Relaxed surfaces of GaCu3 (Pmmn)

Miller indices refer to the conventional cell with roughly a = 5.2 Å, b = 4.2 Å, c = 4.4 Å. A slab's termination, or an adsorbate's site, needn't be the most stable one. Unless it was free, the lattice is the bulk crystal's, which may come from another functional.

A (001) slab (12 Cu and 4 Ga atoms), relaxed in RPBE:
16
Lattice="4.2896 0 0 0 5.2886 0 0 0 21.8507" pbc="T T F"
Ga 0 0 7.169
Cu 0 2.644 7.213
Cu 2.145 1.316 7.798
Cu 2.145 3.973 7.798
Cu 0 1.327 9.441
Cu 0 3.961 9.441
Cu 2.145 0 10.101
Ga 2.145 2.644 10.13
Ga 0 0 11.721
Cu 0 2.644 11.749
Cu 2.145 1.317 12.41
Cu 2.145 3.972 12.41
Cu 0 1.329 14.053
Cu 0 3.96 14.053
Cu 2.145 0 14.638
Ga 2.145 2.644 14.682

A (001) slab with H added as an adsorbate (24 Cu, 8 Ga and 1 H atoms), relaxed in RPBE with the first 16 atoms held:
33
Lattice="4.2896 5.2886 0 -4.2896 5.2886 0 0 0 21.8507" pbc="T T F"
Ga 0 0 5.919
Ga 0 5.289 5.919
Cu 0 2.644 5.963
Cu 0 7.933 5.963
Cu -2.145 3.973 6.548
Cu 2.145 3.973 6.548
Cu -2.145 6.604 6.548
Cu 2.145 6.604 6.548
Cu 0 1.327 8.191
Cu 0 3.961 8.191
Cu 0 6.616 8.191
Cu 0 9.25 8.191
Ga -2.145 2.644 8.88
Ga 2.145 2.644 8.88
Cu -2.145 5.289 8.851
Cu 2.145 5.289 8.851
Cu 0.002 2.661 10.542
Ga -0.001 5.289 10.465
Ga 4.287 5.289 10.482
Cu 0.002 7.916 10.542
Cu 2.142 3.98 11.146
Cu 2.142 6.598 11.146
Cu -2.144 3.979 11.156
Cu -2.144 6.598 11.156
Cu -0.056 1.323 12.816
Cu -0.056 9.255 12.816
Cu -0.035 3.956 12.871
Cu -0.035 6.621 12.871
Ga 2.108 2.625 13.41
Cu -2.215 5.289 13.387
Cu 2.093 5.289 13.417
Ga 2.108 7.952 13.41
H 0.381 5.289 13.908

A (001) slab with H added as an adsorbate (24 Cu, 8 Ga and 1 H atoms), relaxed in RPBE with the first 16 atoms held:
33
Lattice="4.2896 5.2886 0 -4.2896 5.2886 0 0 0 21.8507" pbc="T T F"
Ga 0 0 5.919
Ga 0 5.289 5.919
Cu 0 2.644 5.963
Cu 0 7.933 5.963
Cu -2.145 3.973 6.548
Cu 2.145 3.973 6.548
Cu -2.145 6.604 6.548
Cu 2.145 6.604 6.548
Cu 0 1.327 8.191
Cu 0 3.961 8.191
Cu 0 6.616 8.191
Cu 0 9.25 8.191
Ga -2.145 2.644 8.88
Ga 2.145 2.644 8.88
Cu -2.145 5.289 8.851
Cu 2.145 5.289 8.851
Ga 0 0 10.479
Cu 0 2.657 10.539
Ga 0 5.289 10.463
Cu 0 7.92 10.539
Cu -2.144 3.98 11.152
Cu 2.144 3.98 11.152
Cu -2.144 6.597 11.152
Cu 2.144 6.597 11.152
Cu 0 1.31 12.821
Cu 0 3.935 12.846
Cu 0 6.642 12.846
Cu 0 9.267 12.821
Ga -2.145 2.644 13.409
Ga 2.145 2.644 13.409
Cu -2.117 5.289 13.409
Cu 2.117 5.289 13.409
H 0 5.289 13.882

A (001) slab with H added as an adsorbate (24 Cu, 8 Ga and 1 H atoms), relaxed in RPBE with the first 16 atoms held:
33
Lattice="4.2896 5.2886 0 -4.2896 5.2886 0 0 0 21.8507" pbc="T T F"
Ga 0 0 5.919
Ga 0 5.289 5.919
Cu 0 2.644 5.963
Cu 0 7.933 5.963
Cu -2.145 3.973 6.548
Cu 2.145 3.973 6.548
Cu -2.145 6.604 6.548
Cu 2.145 6.604 6.548
Cu 0 1.327 8.191
Cu 0 3.961 8.191
Cu 0 6.616 8.191
Cu 0 9.25 8.191
Ga -2.145 2.644 8.88
Ga 2.145 2.644 8.88
Cu -2.145 5.289 8.851
Cu 2.145 5.289 8.851
Ga 0 0 10.459
Cu 0.007 2.644 10.476
Ga 0 5.289 10.459
Cu -0.007 7.933 10.476
Cu -2.145 3.964 11.137
Cu 2.145 6.613 11.137
Cu 2.145 3.947 11.283
Cu -2.145 6.631 11.283
Cu 0.001 1.332 12.765
Cu 0.001 3.957 12.765
Cu -0.001 6.621 12.765
Cu -0.001 9.245 12.765
Cu -2.145 5.232 13.385
Cu 2.145 5.345 13.385
Ga -2.145 2.644 13.464
Ga 2.145 2.644 13.678
H 2.145 2.644 15.267

A (001) slab with CH3 added as an adsorbate (1 C, 24 Cu, 8 Ga and 3 H atoms), relaxed in RPBE with the first 16 atoms held:
36
Lattice="4.2896 5.2886 0 -4.2896 5.2886 0 0 0 21.8507" pbc="T T F"
Ga 0 0 5.919
Ga 0 5.289 5.919
Cu 0 2.644 5.963
Cu 0 7.933 5.963
Cu -2.145 3.973 6.548
Cu 2.145 3.973 6.548
Cu -2.145 6.604 6.548
Cu 2.145 6.604 6.548
Cu 0 1.327 8.191
Cu 0 3.961 8.191
Cu 0 6.616 8.191
Cu 0 9.25 8.191
Ga -2.145 2.644 8.88
Ga 2.145 2.644 8.88
Cu -2.145 5.289 8.851
Cu 2.145 5.289 8.851
Cu 0.007 2.643 10.477
Ga 0 5.287 10.463
Ga 4.289 5.287 10.463
Cu -0.007 7.932 10.477
Cu -2.145 3.964 11.132
Cu 2.145 6.611 11.133
Cu 2.145 3.94 11.269
Cu -2.145 6.635 11.27
Cu 0.016 1.336 12.77
Cu 0.017 3.946 12.771
Cu -0.016 6.624 12.77
Cu -0.017 9.234 12.771
Cu -2.145 5.229 13.36
Cu 2.145 5.34 13.363
Ga 2.145 7.929 13.444
Ga -2.145 7.929 13.779
C -2.145 7.906 15.816
H 1.246 3.13 16.181
H -2.145 6.868 16.174
H -1.246 8.419 16.181

A (001) slab with CH3 added as an adsorbate (1 C, 24 Cu, 8 Ga and 3 H atoms), relaxed in RPBE with the first 16 atoms held:
36
Lattice="4.2896 5.2886 0 -4.2896 5.2886 0 0 0 21.8507" pbc="T T F"
Ga 0 0 5.919
Ga 0 5.289 5.919
Cu 0 2.644 5.963
Cu 0 7.933 5.963
Cu -2.145 3.973 6.548
Cu 2.145 3.973 6.548
Cu -2.145 6.604 6.548
Cu 2.145 6.604 6.548
Cu 0 1.327 8.191
Cu 0 3.961 8.191
Cu 0 6.616 8.191
Cu 0 9.25 8.191
Ga -2.145 2.644 8.88
Ga 2.145 2.644 8.88
Cu -2.145 5.289 8.851
Cu 2.145 5.289 8.851
Cu 0.001 2.645 10.482
Ga -4.273 5.289 10.471
Ga -0.017 5.289 10.471
Cu -0.001 7.933 10.482
Cu 2.145 3.971 11.139
Cu 2.145 6.608 11.134
Cu -2.145 4 11.233
Cu -2.145 6.575 11.238
Cu -0.001 1.336 12.778
Cu 0.004 3.954 12.777
Cu 0.001 6.625 12.778
Cu -0.004 9.243 12.777
Ga 2.145 2.662 13.447
Cu 2.145 5.291 13.37
Ga 2.145 7.915 13.443
Cu -2.145 5.279 13.678
C -2.145 5.255 15.695
H -3.046 5.78 16.034
H -1.243 5.78 16.034
H -2.145 4.228 16.078
